Relaxed surfaces of SbBi2 (Imma)

Miller indices refer to the conventional cell with roughly a = 4.5 Å, b = 19.0 Å, c = 4.7 Å. A slab's termination, or an adsorbate's site, needn't be the most stable one. Unless it was free, the lattice is the bulk crystal's, which may come from another functional.

A (010) slab (8 Bi and 4 Sb atoms), relaxed in r2SCAN+rVV10:
12
Lattice="4.4141 0 0 0 4.8332 0 0 0 30.301" pbc="T T F"
Bi 2.207 2.604 7.299
Bi 0 4.645 7.299
Sb 0 0.244 10.286
Sb 2.207 2.173 10.286
Bi 2.207 2.597 13.556
Bi 0 4.653 13.556
Bi 0 0.18 16.745
Bi 2.207 2.236 16.745
Sb 2.207 2.66 20.015
Sb 0 4.589 20.015
Bi 0 0.188 23.002
Bi 2.207 2.229 23.002

A (031) slab (16 Bi and 8 Sb atoms), relaxed in r2SCAN+rVV10 with the first 12 atoms held:
24
Lattice="4.4141 0 0 2.207 11.9943 0 0 0 27.7076" pbc="T T F"
Bi 2.207 7.877 11.131
Bi 4.414 11.942 11.08
Sb 4.414 3.962 11.172
Bi 4.414 1.196 12.726
Sb 2.207 5.111 12.685
Bi 4.414 9.125 12.777
Bi 2.207 2.869 14.931
Sb 4.414 6.884 15.022
Bi 2.207 10.798 14.982
Sb 2.207 8.032 16.536
Bi 2.207 0.052 16.627
Bi 4.414 4.118 16.576
Bi 4.414 9.053 7.098
Bi 2.207 4.942 7.182
Sb 4.414 1.159 7.301
Bi 4.414 6.358 8.746
Bi 2.207 10.412 8.71
Sb 2.207 2.367 8.797
Sb 4.414 9.627 18.91
Bi 4.414 1.582 18.997
Bi 2.207 5.637 18.962
Sb 2.207 10.835 20.407
Bi 4.414 7.052 20.526
Bi 2.207 2.942 20.609

A (071) slab (20 Bi and 10 Sb atoms), relaxed in r2SCAN+rVV10:
30
Lattice="4.4141 0 0 2.207 19.4285 0 0 0 28.0799" pbc="T T F"
Bi 4.415 8.376 7.27
Bi 2.208 10.228 8.117
Sb 2.205 5.009 8.848
Bi 4.415 12.829 9.719
Sb 4.412 6.673 9.759
Bi 4.413 1.313 10.199
Bi 2.208 14.65 10.744
Sb 2.211 9.31 11.058
Bi 2.206 3.138 11.244
Bi 4.415 17.106 11.847
Sb 4.417 10.983 12.016
Bi 2.207 19.002 12.75
Bi 4.414 5.663 12.777
Sb 2.207 13.521 13.627
Bi 2.207 7.514 13.654
Bi 2.207 1.885 14.425
Sb 4.414 15.306 14.453
Bi 4.414 3.736 15.303
Bi 4.414 9.826 15.33
Sb 2.204 17.844 16.064
Bi 2.207 11.721 16.233
Bi 2.209 6.261 16.836
Sb 2.203 0.089 17.022
Bi 4.413 14.177 17.336
Bi 4.416 8.086 17.881
Sb 4.416 2.726 18.321
Bi 2.206 15.998 18.361
Sb 2.209 4.39 19.232
Bi 4.413 18.6 19.963
Bi 4.413 1.023 20.81
